Relaxed surfaces of Ba6Bi3O2 (I4/mmm)

Miller indices refer to the conventional cell with roughly a = 5.4 Å, c = 28.7 Å. A slab's termination, or an adsorbate's site, needn't be the most stable one. Unless it was free, the lattice is the bulk crystal's, which may come from another functional.

A (001) slab (Ba6Bi3O2), relaxed in RPBE:
11
Lattice="5.4633 0 0 0 5.4633 0 0 0 26.9485" pbc="T T F"
Ba 0 0 7.969
Bi 2.732 2.732 8.42
O 0 0 10.401
Ba 2.732 0 11.01
Ba 0 2.732 11.01
Bi 2.732 2.732 13.474
Ba 2.732 0 15.939
Ba 0 2.732 15.939
O 0 0 16.547
Bi 2.732 2.732 18.529
Ba 0 0 18.98

A (001) slab with N added as an adsorbate (Ba6Bi3NO2), relaxed in RPBE with the first 6 atoms held:
12
Lattice="5.4633 0 0 0 5.4633 0 0 0 26.9485" pbc="T T F"
Ba 0 0 6.719
Bi 2.732 2.732 7.17
O 0 0 9.151
Ba 2.732 0 9.76
Ba 0 2.732 9.76
Bi 2.732 2.732 12.224
Ba 2.667 0 14.517
Ba 5.444 2.732 14.707
O 0.179 0 15.195
N 4.943 2.732 17.34
Bi 2.811 2.732 17.429
Ba 5.46 0 17.688
